Relaxed structures from a DFT study of Cd on Ti's site in TiSi2 (Fddd)

They can include metastable forms and reference structures, such as a clean host or a free molecule. Learned potentials proposed many of the starting structures, and made any amorphous part.

A periodic cell (CdSi64Ti31), relaxed in PBEsol:
96
Lattice="0 8.1787 -8.4994 0 -8.1787 -8.4994 -9.5211 8.1787 0" pbc="T T T"
Si -1.191 -0.676 -14.876
Ti -1.191 2.047 -14.876
Si -3.586 3.384 -14.878
Si -5.94 4.818 -14.878
Ti -8.334 6.158 -14.879
Si -8.318 8.888 -14.878
Si -2.391 1.342 -12.771
Si -4.764 2.759 -12.762
Ti -7.15 4.086 -12.754
Ti -2.391 4.084 -12.761
Si -9.512 5.424 -12.753
Si -4.767 5.422 -12.753
Si -7.136 6.85 -12.753
Ti -9.513 8.187 -12.761
Si -7.14 9.513 -12.762
Si -9.513 10.93 -12.77
Si -2.378 -1.324 -12.744
Si -1.205 0.726 -10.659
Si -1.177 3.367 -10.658
Si -1.206 -4.812 -10.593
Ti -1.19 -2.043 -10.626
Si -3.565 -0.702 -10.626
Si -5.952 0.693 -10.626
Ti -8.333 2.04 -10.603
Ti -3.57 2.039 -10.649
Si -5.952 3.369 -10.626
Si -8.332 4.796 -10.617
Si -3.572 4.795 -10.635
Ti -5.952 6.136 -10.626
Ti -1.192 6.135 -10.626
Si -8.332 7.476 -10.635
Si -3.572 7.476 -10.617
Si -5.952 8.902 -10.626
Ti -8.333 10.232 -10.649
Si -8.339 12.973 -10.626
Si -2.428 2.858 -8.601
Si -9.476 9.412 -8.601
Si -2.391 -5.427 -8.481
Ti -4.758 -4.081 -8.506
Si -2.378 -2.761 -8.508
Si -4.756 -1.338 -8.504
Ti -7.145 -0.005 -8.506
Ti -2.364 -0.007 -8.506
Si -9.513 1.342 -8.481
Si -4.77 1.36 -8.523
Si -7.14 2.759 -8.49
Ti -9.513 4.084 -8.491
Ti -4.752 4.085 -8.497
Ti -0.018 4.101 -8.506
Si -7.136 5.422 -8.499
Si -2.391 5.423 -8.499
Si -9.512 6.848 -8.499
Si -4.767 6.85 -8.499
Si -0.005 6.854 -8.508
Ti -7.151 8.186 -8.498
Ti -2.391 8.187 -8.491
Si -4.763 9.513 -8.491
Si -7.134 10.911 -8.522
Si -7.147 13.609 -8.504
Si -1.191 -3.41 -6.377
Ti -3.57 -2.065 -6.38
Si -1.192 -0.88 -6.376
Si -5.964 -0.725 -6.378
Si -3.689 0.615 -6.414
Ti -5.935 2.046 -6.376
Cd -1.19 2.047 -6.375
Si -8.318 3.384 -6.374
Si -5.964 4.817 -6.375
Si -1.191 4.973 -6.376
Ti -8.334 6.114 -6.373
Ti -3.57 6.158 -6.373
Si -5.94 7.454 -6.375
Si -3.586 8.887 -6.374
Ti -5.968 10.225 -6.376
Si -8.214 11.657 -6.414
Si -3.689 3.478 -6.338
Si -8.214 8.794 -6.339
Si -2.392 -1.331 -4.254
Ti -4.753 0.007 -4.255
Si -0.005 -2.761 -4.244
Ti -0.019 -0.008 -4.246
Si -2.43 1.232 -4.152
Si -4.769 2.733 -4.23
Ti -7.145 4.098 -4.247
Ti -2.364 4.101 -4.247
Si -4.756 5.43 -4.248
Si -7.148 6.841 -4.248
Ti -4.759 8.174 -4.247
Si -7.134 9.539 -4.23
Si -9.473 11.039 -4.151
Si -1.177 0.726 -2.094
Ti -3.57 2.053 -2.104
Si -5.952 3.4 -2.127
Si -3.565 4.794 -2.127
Ti -5.952 6.136 -2.127
Si -8.339 7.477 -2.127
